Relaxed structures: MoN on amorphous HfSiO4

The learned potential PET-MAD made the oxide and the electrode by melting and quenching. DFT then relaxed the atoms toward forces of 0.1 eV/Å.

A periodic stack of oxide and electrode (Hf19Mo59N59O76Si19), relaxed in r2SCAN:
232
Lattice="10.5 0 0 0 10.5 0 0 0 28.0464" pbc="T T T"
O 10.059 7.308 0.005
O 4.026 0.332 0.112
Hf 8.298 5.854 0.068
O 9.847 2.547 0.532
O 1.538 9.388 0.463
O 6.835 4.647 0.696
O 4.304 7.912 0.729
Si 5.701 3.579 1.065
O 4.17 4.263 1.164
O 7.391 7.201 1.494
O 9.439 10.172 1.503
Hf 0.743 6.04 1.77
Hf 7.668 9.108 1.879
O 9.302 5.572 1.964
O 1.487 4.076 2.099
O 2.877 6.149 2.051
Si 1.701 9.4 2.096
Hf 9.945 1.547 2.165
O 5.816 9.524 2.215
Si 4.609 8.419 2.312
Si 3.005 4.543 2.357
O 5.983 3.022 2.539
O 0.73 8.119 2.526
O 1.227 0.417 2.603
O 3.194 9.157 2.635
O 8.085 1.457 2.851
Hf 7.732 6.178 3.324
O 5.154 7.239 3.301
Si 7.202 2.637 3.544
O 8.562 8.18 3.528
O 8.156 3.98 3.727
O 3.54 4.071 3.782
O 0.064 2.392 3.928
O 0.725 5.973 3.907
Hf 10.37 7.746 4.466
Hf 1.555 1.105 4.624
O 1.241 9.469 4.702
Hf 10.124 4.29 4.752
O 6.545 2.127 4.911
O 9.066 6.133 4.935
O 3.375 1.447 5.023
O 6.632 5.997 4.99
O 4.347 8.929 5.189
Si 3.094 4.407 5.322
Hf 4.92 7.004 5.447
O 3.243 6 5.508
O 1.572 3.836 5.622
Hf 5.045 1.861 6.186
O 4.174 3.691 6.275
O 0.771 0.664 6.42
O 10.406 8.411 6.449
Si 1.044 9.559 6.362
N 9.255 3.967 6.563
Mo 7.762 5.521 6.716
Si 4.013 9.333 6.726
N 8.019 0.667 7.089
O 2.426 9.216 7.096
N 8.074 9.999 7.066
O 4.684 0.194 7.192
Mo 8.014 2.596 7.322
O 4.7 7.974 7.343
N 5.888 5.613 7.435
Mo 0.89 3.792 7.713
N 8.511 6.698 7.774
N 6.052 2.668 7.921
N 0.553 5.587 8.115
Mo 4.759 4.196 8.412
N 2.875 3.623 8.507
Mo 8.747 8.64 8.568
Mo 4.65 6.597 8.791
N 0.436 2.445 9.011
Mo 9.179 1.788 9.368
Mo 2.176 5.366 9.406
Mo 9.903 6.369 9.418
N 7.244 8.422 9.4
N 9.334 10.451 9.401
N 2.788 7.325 9.467
N 2.415 0.165 9.777
Mo 2.324 2.163 9.835
Mo 6.737 3.002 9.765
N 10.44 8.181 9.783
N 5.712 4.914 10.242
Mo 1.845 8.939 10.345
N 8.607 3.488 10.477
Mo 6.427 6.96 10.569
N 0.679 5.522 10.747
N 6.818 1.308 10.771
Mo 0.218 3.508 10.845
N 3.997 2.199 10.931
N 8.396 6.345 10.872
Mo 9.954 9.818 11.134
N 3.184 5.135 11.326
Mo 3.739 7.244 11.339
N 5.406 8.364 11.55
N 8.182 9.183 11.735
Mo 6.383 10.084 11.708
Mo 3.095 0.347 11.762
Mo 7.532 4.797 11.784
N 1.082 0.154 12.011
Mo 8.408 2.09 12.072
Mo 5.49 2.236 12.171
N 2.654 8.764 12.226
Mo 2.823 3.277 12.306
Mo 4.99 4.995 12.38
Mo 1.646 5.618 12.574
Mo 8.706 7.387 12.7
N 4.84 0.346 12.881
Mo 0.648 1.815 12.896
N 10.295 6.205 12.998
N 10.18 8.708 13.22
Mo 9.452 4.458 13.369
Mo 5.951 7.4 13.376
Mo 8.776 10.144 13.542
N 7.169 1.615 13.702
N 4.672 3.396 13.771
Mo 1.653 9.831 13.849
Mo 3.2 7.047 14.081
N 7.514 8.541 14.071
N 1.953 2.753 14.179
Mo 3.626 1.514 14.282
Mo 6.209 10.111 14.295
N 4.972 5.96 14.449
N 0.077 0.42 14.591
Mo 7.032 5.209 14.667
Mo 0.289 7.102 14.731
N 4.79 8.554 14.679
N 8.428 3.86 14.944
Mo 8.975 1.948 15.006
N 2.015 8.229 15.203
Mo 6.08 2.329 15.251
Mo 1.425 4.494 15.286
N 8.082 0.181 15.542
N 4.944 0.674 15.668
Mo 4.243 4.128 15.693
Mo 7.943 7.368 15.651
N 9.754 8.389 15.832
Mo 1.405 1.531 15.913
Mo 3.442 9.778 15.987
N 10.452 3.026 16.068
Mo 9.576 4.969 16.225
Mo 5.189 7.164 16.155
N 6.233 4.11 16.259
Mo 9.921 10.295 16.503
N 2.61 3.335 16.711
Mo 2.342 6.916 16.779
N 6.601 8.711 16.784
N 4.014 5.715 17.032
Mo 4.006 1.841 17.119
N 0.861 5.597 17.345
N 3.868 8.176 17.332
Mo 7.441 0.319 17.411
Mo 9.979 7.439 17.577
Mo 7.338 5.479 17.674
N 0.623 0.852 17.855
Mo 9.851 2.451 17.901
Mo 6.649 2.879 17.854
N 1.223 8.332 17.924
N 8.91 9.444 18.085
Mo 2.026 10.031 18.102
Mo 5.009 9.492 18.305
Mo 7.506 8.191 18.433
N 5.586 1.137 18.466
N 8.188 1.868 18.562
Mo 2.347 3.886 18.677
Mo 9.98 5.058 18.732
N 5.99 4.585 18.882
Mo 4.848 6.09 18.861
N 8.553 6.466 19.019
N 3.332 2.325 19.151
N 0.585 3.432 19.191
N 5.714 7.827 19.352
N 3.413 9.84 19.539
N 3.143 5.252 19.657
Mo 4.281 0.953 19.941
O 8.084 8.471 20.58
Hf 7.18 6.624 21.011
O 10.322 9.968 21.004
O 5.29 6.085 21.085
O 8.122 4.879 21.275
Si 9.304 8.847 21.546
O 1.625 1.657 21.928
O 4.264 1.281 22.033
Hf 3.602 5.631 21.958
O 9.3 2.562 22.144
O 10.008 7.514 22.145
O 3.275 3.737 22.209
Hf 10.363 0.933 22.316
O 1.96 6.65 22.279
Si 9.011 4.137 22.385
O 10.437 4.921 22.447
Si 2.983 2.222 22.505
Si 0.481 6.402 22.848
O 8.584 9.676 22.807
O 7.225 7.409 22.868
O 5.945 9.688 23.39
Si 7.334 8.859 23.548
O 6.802 1.986 23.693
O 4.54 5.951 23.749
O 8.222 4.259 23.816
Hf 5.244 0.898 23.898
O 0.42 0.206 24.043
O 3.175 1.98 24.155
O 0.49 6.421 24.47
Si 7.242 3.256 24.617
O 5.823 3.947 25.002
O 3.126 4.402 25.146
Si 4.64 5.078 25.079
O 7.727 8.905 25.126
Si 2.585 2.923 25.425
O 0.988 2.923 25.474
Si 0.856 10.199 25.478
O 2.448 10.141 25.725
O 5.138 0.94 25.859
O 8.102 2.711 25.887
O 0.272 8.702 25.948
Hf 0.705 6.65 26.386
Si 7.03 8.441 26.514
O 5.456 8.753 26.474
O 10.483 0.554 26.628
O 4.791 5.69 26.573
Hf 9.884 2.913 26.658
O 7.409 6.892 26.737
O 2.619 7.444 26.68
O 3.221 2.433 26.82
O 9.703 4.934 26.897
Hf 3.635 9.225 27.08
Si 4.52 1.54 27.229
O 7.88 9.234 27.745
Hf 10.045 9.387 27.782
O 1.615 5.56 27.917
O 5.617 2.446 27.989
Hf 3.551 6.179 27.998

A periodic stack of oxide and electrode (Hf19Mo59N59O76Si19), relaxed in r2SCAN:
232
Lattice="10.5 0 0 0 10.5 0 0 0 26.9182" pbc="T T T"
O 5.259 3.771 0.033
O 7.174 5.434 0.114
O 3.169 8.452 0.099
Si 6.882 3.835 0.208
Si 3.682 4.16 0.155
Si 6.337 6.838 0.184
Si 2.735 10.023 0.189
O 3.21 5.726 0.284
O 7.303 8.022 0.641
O 6.557 0.308 0.832
O 10.364 6.134 0.944
Si 10.207 10.426 0.894
O 3.836 0.408 0.965
Si 3.563 7.139 1.046
O 1.363 10.293 1.104
O 5.15 6.904 1.307
O 3.185 3.43 1.512
O 7.514 3.335 1.607
O 9.452 9.216 1.602
Si 5.21 0.472 1.794
O 9.975 1.23 1.831
Hf 7.542 9.263 2.132
O 0.227 3.418 2.368
O 2.76 7.41 2.398
Hf 0.162 5.347 2.736
O 5.373 9.599 2.676
O 5.232 1.721 2.771
Hf 8.826 2.728 2.903
Si 3.133 3.792 3.069
Hf 1.087 1.286 3.157
O 7.953 0.62 3.261
O 2.123 5.021 3.3
O 2.658 2.397 3.797
O 7.198 8.169 3.754
O 4.519 4.037 3.858
O 9.12 4.632 3.863
O 1.224 10.244 4.221
O 0.524 6.824 4.291
Hf 2.698 6.847 4.349
O 4.766 6.899 4.264
O 10.261 1.914 4.537
Hf 5.013 9.071 4.648
Hf 4.657 1.957 4.682
O 7.582 2.656 4.709
Si 7.541 0.991 4.787
O 3.704 0.238 4.965
O 6.076 0.448 5.112
Si 7.442 7.491 5.209
O 7.153 5.883 5.334
O 3.246 8.436 5.407
Hf 5.06 5.283 5.552
O 8.932 7.9 5.603
O 3.089 5.583 5.847
Si 10.38 7.201 5.776
O 8.566 0.455 5.891
Hf 8.568 4.376 5.92
Si 9.87 1.403 6.087
O 6.27 8.242 6.069
Hf 2.026 9.936 6.068
O 5.142 3.201 6.253
O 10.026 5.742 6.444
O 0.89 8.205 6.511
O 9.45 2.785 6.795
O 0.455 0.554 6.868
N 2.162 3.572 7.313
N 5.123 5.892 7.543
N 2.849 0.605 7.627
Mo 3.734 2.539 7.926
N 8.042 4.758 7.947
Mo 3.191 5.371 8.037
Mo 5.374 7.912 7.995
Mo 6.144 3.8 8.209
N 6.215 10.034 8.218
N 1.357 6.283 8.407
N 3.514 8.441 8.406
Mo 9.896 5.544 8.673
Mo 4.263 10.325 8.728
Mo 1.109 3.417 8.873
Mo 1.262 0.452 8.994
N 8.213 7.538 8.957
Mo 6.372 1.35 9.137
Mo 1.632 8.116 9.124
Mo 8.776 3.17 9.177
N 10.301 1.869 9.339
Mo 7.219 5.834 9.482
N 0.164 9.362 9.605
N 4.407 1.745 9.682
Mo 6.904 8.935 9.761
N 5.792 7.274 9.882
Mo 3.728 3.854 10.027
N 5.661 4.453 10.097
N 3.543 5.953 10.056
Mo 1.596 5.603 10.407
Mo 4.066 8.18 10.43
N 10.142 6.269 10.515
Mo 9.396 8.096 10.688
N 1.891 3.564 10.764
N 6.55 0.172 10.854
N 2.187 0.514 10.986
N 2.041 7.801 11.022
Mo 0.843 1.85 11.134
N 8.749 3.168 11.164
Mo 6.813 3.678 11.443
Mo 4.684 1.024 11.467
N 7.43 5.704 11.499
Mo 5.086 5.912 11.603
Mo 7.87 1.34 11.663
N 7.812 8.473 11.733
Mo 0.72 9.553 11.7
Mo 9.647 4.876 11.78
N 4.225 9.601 11.9
N 9.834 0.784 12.074
Mo 6.142 9.34 12.473
N 3.701 4.91 12.64
Mo 1.709 4.028 12.773
Mo 2.404 6.848 12.843
N 5.638 7.457 12.825
Mo 7.691 6.871 13.077
Mo 2.795 0.049 13.16
Mo 8.97 9.658 13.173
N 4.267 1.67 13.292
N 1.857 2.005 13.281
N 6.449 3.829 13.396
N 1.586 8.781 13.365
N 7.305 0.342 13.455
N 9.172 5.606 13.649
Mo 10.463 1.696 13.774
Mo 6.119 1.938 13.755
Mo 0.043 7.164 13.777
N 1.368 5.525 14.159
Mo 4.953 4.952 14.34
N 3.602 6.82 14.501
N 3.935 9.528 14.54
Mo 3.146 2.607 14.728
Mo 10.343 4.33 14.772
N 6.741 6.216 14.796
Mo 5.358 8.001 14.774
N 8.979 2.543 14.902
Mo 7.744 4.407 14.95
Mo 0.448 9.531 15.104
N 8.977 9.669 15.212
Mo 6.95 9.963 15.34
N 3.444 4.41 15.611
N 0.937 7.608 15.625
N 1.131 3.043 15.709
N 6.01 1.141 15.893
Mo 2.986 8.319 15.86
N 6.015 3.992 15.983
Mo 9.105 0.964 16.095
Mo 2.194 5.848 16.053
Mo 4.235 0.086 16.232
N 6.598 8.135 16.437
N 2.208 10.107 16.434
N 9.084 4.838 16.52
Mo 1.177 1.33 16.637
N 3.363 1.915 16.708
Mo 7.485 6.196 16.776
Mo 5.137 2.667 17.082
Mo 4.668 5.195 17.115
N 3.699 6.967 17.241
Mo 0.254 4.222 17.262
Mo 0.125 7.991 17.443
N 8.886 7.324 17.564
Mo 7.963 9.128 17.728
Mo 5.04 8.669 17.763
N 1.113 5.816 17.918
N 8.505 0.619 18.042
Mo 6.463 0.763 18.094
N 6.473 5.541 18.2
N 0.572 2.398 18.34
N 3.864 3.87 18.434
Mo 2.593 9.945 18.431
Mo 10.328 10.421 18.454
Mo 2.667 2.29 18.689
Mo 2.378 7.244 18.665
N 6.282 2.544 18.88
N 1.046 8.766 19.084
N 6.62 9.272 19.076
Mo 5.617 4.193 19.33
N 3.814 8.502 19.487
N 3.513 0.859 19.598
O 9.312 4.33 19.81
Mo 4.887 10.087 19.935
Hf 0.049 2.819 20.245
O 10.151 0.824 20.509
O 9.127 6.979 20.464
O 1.981 2.885 20.714
Si 8.615 5.431 20.734
O 6.994 5.184 20.898
O 4.207 4.088 21.372
O 7.738 0.528 21.494
Si 9.268 0.901 21.876
O 6.16 2.662 22.046
Si 2.953 3.254 21.981
Si 9.773 7.076 21.984
O 9.377 2.536 22.201
O 0.843 7.312 22.227
O 9.341 5.473 22.258
O 5.347 0.136 22.376
Si 6.6 1.192 22.442
Hf 5.897 4.592 22.492
O 3.3 1.963 22.939
O 1.983 4.205 22.867
O 8.93 8.128 22.857
O 9.834 0.081 23.109
O 1.958 9.844 23.341
O 6.494 7.583 23.386
O 4.646 5.773 23.578
Hf 3.789 0.19 23.735
O 7.297 4.448 23.844
Hf 1.875 7.823 23.821
O 7.434 1.481 23.87
O 3.937 8.304 23.951
Si 7.885 8.082 24.091
Hf 8.713 3.239 24.213
Si 5.127 7.186 24.169
O 0.318 2.223 24.595
Hf 0.5 0.16 24.658
Hf 1.373 3.986 24.683
O 7.579 9.471 24.849
O 1.463 6.097 24.91
O 0.511 8.456 25.144
O 5.134 0.54 25.173
O 9.923 4.609 25.187
O 8.491 7.059 25.177
O 2.44 0.15 25.647
Hf 6.96 0.614 25.68
O 5.524 7.1 25.729
O 2.872 3.54 25.841
Hf 10.217 6.547 25.934
O 7.583 2.788 26.03
O 9.752 0.219 26.303

A periodic stack of oxide and electrode (Hf19Mo59N59O76Si19), relaxed in r2SCAN:
232
Lattice="10.5 0 0 0 10.5 0 0 0 26.7568" pbc="T T T"
O 6.289 1.291 0.246
O 9.058 8.324 0.163
O 4.07 0.231 0.289
O 9.241 0.746 0.252
Hf 5.904 3.369 0.251
Si 4.045 5.637 0.364
O 6.138 9.213 0.633
O 5.28 6.646 0.654
O 2.002 8.667 0.667
Si 5.506 0.148 1.112
Hf 2.223 0.334 1.183
O 4.069 4.123 1.165
O 2.784 6.089 1.529
O 9.103 6.119 1.457
Si 5.728 7.884 1.539
Si 9.316 0.893 1.871
O 0.459 4.09 1.949
O 6.668 4.015 2.067
O 0.391 0.533 2.243
O 2.508 1.949 2.322
Hf 2.332 3.971 2.364
O 6.988 7.533 2.425
Hf 8.78 8.207 2.445
O 4.453 8.375 2.388
O 8.455 10.138 2.411
O 8.925 2.331 2.465
O 5.38 0.389 2.663
Hf 9.103 4.325 2.68
Hf 2.49 7.705 2.755
O 2.594 9.81 2.977
O 0.497 7.959 3.16
Si 6.018 4.284 3.593
O 5.231 5.745 3.564
Hf 4.541 9.813 4.112
Hf 1.434 0.779 4.154
O 5.041 3.129 4.166
O 2.378 4.497 4.23
O 9.963 5.194 4.214
O 8.854 8.208 4.39
O 7.393 4.451 4.474
O 3.353 7.302 4.483
Si 10.418 8.373 4.71
Si 4.918 6.783 4.821
O 5.635 8.269 4.895
O 3.237 0.704 4.989
O 0.941 2.479 4.992
O 0.421 9.857 5.031
O 5.735 0.358 5.352
Si 1.808 3.739 5.555
Si 10.209 5.732 5.712
O 0.397 7.218 5.725
Hf 4.672 2.042 5.911
O 5.393 5.948 6.111
O 0.848 4.765 6.416
O 3.019 3.229 6.501
Hf 7.026 4.875 6.613
O 8.855 5.723 6.563
O 6.069 3.111 6.745
Mo 6.656 9.646 6.736
N 8.22 8.575 7.008
N 2.492 9.054 7.194
N 7.249 0.786 7.587
N 5.406 8.988 7.772
N 4.32 1.294 8.1
N 2.466 6.522 8.221
Mo 2.541 0.133 8.276
N 0.238 10.171 8.264
Mo 8.444 7.328 8.376
N 7.61 4.03 8.545
Mo 3.744 8.038 8.493
Mo 1.082 8.305 8.49
Mo 8.685 10.354 8.485
N 10.287 6.754 8.603
Mo 6.244 2.307 8.744
Mo 2.93 2.775 8.737
N 0.95 3.117 8.659
Mo 1.04 5.065 8.816
N 5.197 6.666 9.024
N 4.794 3.861 9.333
Mo 0.422 1.31 9.422
Mo 3.531 5.414 9.484
N 7.921 8.908 9.542
Mo 6.629 5.535 9.659
N 3.383 9.753 9.732
N 7.817 1.343 9.892
Mo 6.066 8.289 9.943
Mo 8.527 3.176 10.018
Mo 4.684 0.736 10.29
N 8.32 6.123 10.489
N 1.34 8.379 10.471
N 3.143 2.045 10.7
N 0.296 5.166 10.658
Mo 10.154 7.123 10.681
N 10.133 0.148 11
N 10.35 2.679 10.98
Mo 1.747 3.506 10.95
N 3.429 6.557 11.017
N 6.232 10.148 11.089
Mo 3.337 8.554 11.296
Mo 8.329 9.841 11.296
Mo 4.651 3.382 11.474
N 6.047 5.1 11.562
Mo 6.895 1.632 11.677
Mo 1.814 5.913 11.903
N 5.379 7.898 11.87
N 8.064 3.241 12.06
Mo 7.22 7.013 12.056
N 9.013 8.087 12.09
Mo 9.714 4.416 12.221
Mo 1.04 9.6 12.164
N 4.992 1.519 12.266
Mo 3.012 1.034 12.552
Mo 9.717 1.698 12.599
Mo 4.516 6.032 12.637
N 1.001 0.968 12.937
Mo 6.242 9.559 13.027
Mo 6.817 4.472 13.342
N 2.992 9.615 13.252
N 4.683 4.146 13.434
N 8.504 5.673 13.454
Mo 10.129 6.815 13.47
N 0.089 3.38 13.693
Mo 2.675 3.919 13.781
N 1.52 6.024 13.823
N 0.442 8.702 13.813
N 7.184 8.048 13.979
Mo 2.607 7.848 14.097
Mo 8.915 9.169 14.136
N 4.38 6.957 14.416
N 2.934 1.88 14.472
N 6.942 2.895 14.506
Mo 7.156 1.012 14.604
N 9.187 0.983 14.813
N 5.453 10.272 14.842
Mo 0.872 1.639 14.933
Mo 8.96 3.049 14.903
Mo 4.494 4.987 15.42
Mo 8.236 6.576 15.44
Mo 5.426 8.325 15.413
N 6.592 5.268 15.464
Mo 3.337 10.147 15.451
N 1.276 10.254 15.607
Mo 0.863 5.635 15.72
N 2.528 4.517 15.809
N 9.522 4.847 15.907
Mo 0.369 8.388 15.923
N 9.204 9.488 16.186
Mo 3.194 2.641 16.261
Mo 6.245 3.262 16.407
N 6.933 7.775 16.558
Mo 5.75 0.574 16.787
Mo 8.687 0.801 16.921
Mo 3.006 7.657 16.886
N 4.483 9.238 16.983
N 1.416 2.476 17.145
Mo 10.122 3.26 17.139
N 1.056 6.791 17.308
Mo 1.348 0.498 17.369
N 4.408 6.149 17.36
Mo 6.512 6.086 17.698
Mo 8.3 8.666 17.73
N 4.531 2.108 17.811
Mo 9.649 5.865 17.782
N 7.098 10.33 17.84
N 6.683 4.061 18.247
Mo 4.704 4.427 18.182
Mo 3.073 9.529 18.425
N 9.238 1.916 18.569
Mo 0.493 8.294 18.59
Mo 8.426 3.772 18.993
Mo 9.965 0.185 19.332
N 6.798 7.109 19.26
N 1.327 10.079 19.311
Si 3.903 1.971 19.406
N 9.34 8.881 19.745
Mo 8.562 7.064 19.804
O 2.366 2.156 19.883
N 9.214 5.219 19.874
O 4.566 3.403 20.066
O 3.767 8.793 20.403
O 4.594 0.981 20.592
O 2.021 6.558 20.951
Si 3.389 7.415 21.139
O 10.225 1.57 21.285
O 4.627 6.384 21.295
O 7.279 2.689 21.38
Hf 1.609 2.197 21.686
Hf 5.345 2.689 21.769
O 1.167 4.134 21.838
Hf 4.245 10.058 22.083
Si 1.337 5.667 22.162
O 2.223 0.208 22.268
Hf 8.663 1.83 22.443
O 7.091 6.144 22.396
O 5.889 8.916 22.437
O 8.089 10.455 22.383
Si 5.521 6.03 22.601
O 0.004 6.361 22.719
O 3.19 8.114 22.654
O 3.386 2.744 22.779
O 5.293 4.428 22.913
O 5.476 1.047 23.033
Si 7.284 9.281 23.143
O 2.481 5.752 23.453
Hf 8.724 6.119 23.508
O 8.775 3.886 23.654
O 8.294 8.124 23.657
O 0.929 1.846 23.842
O 4.815 6.734 23.934
Si 3.22 7.146 24.041
Hf 1.691 10.38 24.155
Hf 3.76 3.961 24.339
O 3.741 10.131 24.303
O 8.483 1.553 24.548
O 10.399 9.754 24.622
O 6.915 9.905 24.697
O 2.069 8.196 24.773
Hf 5.271 0.614 25.015
Si 8.732 3.089 25.092
O 4.843 2.507 25.253
Si 1.057 2.478 25.353
O 2.185 3.597 25.478
O 8.71 6.056 25.48
Hf 8.793 9.983 25.62
O 10.175 3.127 25.845
O 4.89 4.843 25.86
O 3.122 6.53 25.902
O 1.588 1.063 26.077
O 7.596 3.608 26.09
Si 1.845 7.54 26.292
O 0.534 6.658 26.424
Si 9.434 6.717 26.73

A periodic stack of oxide and electrode (Hf19Mo59N59O76Si19), relaxed in r2SCAN:
232
Lattice="10.5 0 0 0 10.5 0 0 0 27.1468" pbc="T T T"
O 9.293 3.217 0.029
O 1.93 2.929 0.426
Si 8.921 8.493 0.365
O 1.417 0.127 0.568
Hf 7.522 3.798 0.591
O 5.665 7.411 0.565
O 8.518 10.077 0.579
O 4.35 1.453 0.992
Hf 0.134 4.08 1.116
O 2.74 7.518 1.324
O 7.17 1.842 1.572
Si 7.611 0.254 1.71
O 8.69 7.683 1.745
Hf 2.177 1.438 1.759
Hf 4.776 8.634 1.796
O 8.806 4.779 1.942
O 5.758 4.091 1.983
O 6.167 10.066 2.01
O 0.705 5.939 2.426
O 0.416 2.471 2.453
O 3.279 9.97 2.534
Hf 5.303 2.189 2.723
Si 1.991 6.933 2.664
O 8.532 0.117 3.083
O 3.355 2.706 3.059
Hf 9.153 6.396 3.137
O 1.368 8.312 3.383
Hf 5.391 5.393 3.602
O 3.162 6.29 3.636
O 5.303 7.745 3.563
O 7.24 6.057 3.818
Si 2.289 9.63 3.772
O 1.581 0.623 3.863
Hf 10.169 1.748 4.242
O 4.807 1.143 4.425
O 5.953 3.531 4.429
O 8.681 8.154 4.37
O 8.378 2.501 4.475
Si 8.549 9.778 4.508
O 9.819 5.495 4.982
Hf 2.932 2.251 5.051
O 3.101 9.257 5.092
O 9.745 0.041 5.246
Hf 6.763 7.634 5.243
O 7.076 9.768 5.235
O 0.884 2.778 5.428
Si 7.157 2.979 5.435
O 5.261 6.107 5.504
O 3.096 4.066 5.641
Hf 3.674 7.378 5.564
Hf 5.31 0.261 6.215
O 1.922 6.746 6.223
O 7.792 4.163 6.314
Hf 1.34 4.829 6.285
Si 8.874 5.359 6.323
O 6.591 1.807 6.391
O 5.226 8.588 6.412
O 7.934 6.665 6.649
O 3.473 1.141 6.659
O 10.027 5.075 7.423
N 2.007 4.946 8.23
N 2.836 9.2 8.334
N 5.364 0.125 8.447
Mo 2.375 7.083 8.414
N 0.454 7.692 8.613
Mo 5.003 8.457 8.608
N 7.077 8.465 8.592
N 9.439 10.227 8.613
Mo 3.218 0.797 8.705
Mo 7.464 0.061 8.886
N 6.411 4.535 8.925
Mo 7.081 6.345 8.903
Mo 9.137 8.218 8.941
Mo 0.974 9.919 8.976
N 1.371 1.559 9.154
N 3.918 2.643 9.253
N 7.87 2.154 9.398
Mo 0.352 5.599 9.421
Mo 9.825 1.571 9.461
Mo 5.923 2.766 9.554
Mo 2.047 3.465 9.64
N 10.294 3.618 9.806
N 3.877 7.356 9.777
N 8.804 6.024 9.938
Mo 8.271 4.091 10.314
Mo 2.855 9.09 10.448
Mo 5.099 0.088 10.552
Mo 5.36 5.141 10.733
N 6.503 6.777 10.739
N 9.007 8.601 10.814
Mo 6.928 8.745 10.755
N 0.937 9.693 10.941
N 3.374 4.391 10.965
Mo 2.728 6.303 11.033
Mo 7.598 1.112 11.32
N 0.628 6.253 11.335
N 9.689 1.11 11.353
Mo 1.334 1.179 11.355
Mo 4.022 2.42 11.482
N 3.374 0.378 11.661
Mo 0.383 4.245 11.705
Mo 9.315 7.072 12.011
N 5.368 9.198 12.247
N 5.771 1.415 12.266
Mo 6.479 3.461 12.27
N 4.519 6.245 12.276
N 2.512 7.99 12.329
Mo 9.71 9.695 12.35
N 9.134 3.667 12.365
Mo 6.837 6.326 12.712
N 8.256 0.369 13.302
N 1.755 4.417 13.282
Mo 4.592 0.242 13.405
Mo 9.474 1.988 13.406
Mo 3.749 4.875 13.435
Mo 1.317 6.481 13.356
N 0.552 0.591 13.475
Mo 4.13 7.82 13.521
Mo 7.051 9.265 13.45
Mo 1.977 2.308 13.64
N 10.325 8.117 13.562
N 3.916 2.808 13.664
N 6.191 4.716 13.941
Mo 1.709 9.127 14.04
Mo 8.403 4.652 14.062
N 6.138 7.462 14.25
N 2.781 0.364 14.308
N 10.193 5.725 14.523
Mo 8.625 7.384 14.69
N 0.401 2.74 14.95
Mo 5.783 2.755 15.037
N 7.882 2.873 14.981
Mo 1.371 4.62 15.336
N 5.271 0.803 15.435
Mo 7.639 0.847 15.406
N 3.505 4.993 15.486
N 7.699 9.143 15.513
Mo 1.078 0.806 15.582
Mo 5.523 5.884 15.616
Mo 3.178 7.02 15.71
Mo 5.614 8.76 15.826
N 7.937 5.787 15.955
Mo 0.401 7.107 15.96
N 0.803 9.164 15.973
Mo 3.493 10.306 16.109
N 9.557 0.951 16.367
N 2.703 1.688 16.563
N 5.683 4.11 16.678
Mo 9.417 9.357 16.682
Mo 10.405 3.031 16.906
Mo 7.968 3.871 16.898
Mo 3.691 3.464 16.996
N 3.732 8.465 16.975
N 6.012 7.219 17.167
Mo 5.614 1.157 17.311
N 1.718 4.134 17.319
Mo 8.923 6.465 17.581
Mo 1.816 8.921 17.752
Mo 8.303 1.097 17.951
Mo 1.144 5.881 17.979
N 7.079 2.639 18.235
N 9.43 4.542 18.173
N 8.677 8.283 18.273
N 6.726 10.4 18.37
Mo 2.534 1.108 18.5
N 0.587 1.837 18.452
Mo 4.242 7.053 18.492
Mo 6.669 8.51 18.48
Mo 5.46 3.597 18.771
N 4.571 5.223 18.829
N 10.072 1.155 18.908
N 4.338 1.867 18.853
N 2.236 7.183 19.016
Mo 9.88 9.684 19.299
N 1.452 10.098 19.37
N 5.278 7.967 19.662
O 8.585 6.196 19.83
O 0.565 4.467 20.072
Si 9.416 4.767 20.058
Mo 1.42 8.459 20.432
O 8.544 3.476 20.47
O 2.573 2.555 20.55
O 7.568 9.026 20.606
O 5.966 3.095 20.939
N 10.188 8.403 20.947
O 5.331 0.166 21.107
O 7.766 1.112 21.136
Si 1.623 3.761 21.09
Hf 4.409 1.898 21.341
Si 7.534 2.686 21.402
Si 6.886 10.259 21.42
O 2.564 5.013 21.555
Hf 8.399 7.329 21.623
O 9.502 5.406 21.841
O 2.219 7.596 22.222
O 0.846 3.128 22.384
O 6.534 6.833 22.438
Si 2.459 6.076 22.763
O 7.814 3.023 22.953
O 7.107 9.844 22.985
O 3.35 2.867 23.154
O 1.777 0.783 23.288
O 5.488 1.698 23.254
Hf 2.326 9.374 23.334
Si 9.932 5.75 23.401
O 3.959 6.121 23.447
O 9.321 7.245 23.415
Si 1.786 2.372 23.486
O 1.084 5.697 23.628
Si 5.594 6.317 23.623
O 4.215 9.492 23.636
O 6.104 4.725 23.899
Hf 5.751 10.484 24.237
Si 7.594 3.943 24.26
O 8.959 4.817 24.396
Hf 4.784 3.095 24.664
O 1.393 2.882 24.964
O 5.836 7.085 25.039
O 1.847 8.757 25.079
O 4.17 1.375 25.534
O 6.907 3.097 25.503
O 3.533 4.149 25.763
O 6.113 0.069 26.239
Si 2.005 3.801 26.168
O 7.914 7.921 26.377
Si 6.616 6.958 26.479
O 1.032 4.983 26.682
Si 4.66 0.495 26.832
O 7.074 5.44 26.762
Hf 1.831 8.856 27.023
O 10.463 8.307 27.143
O 3.905 9.584 27.134
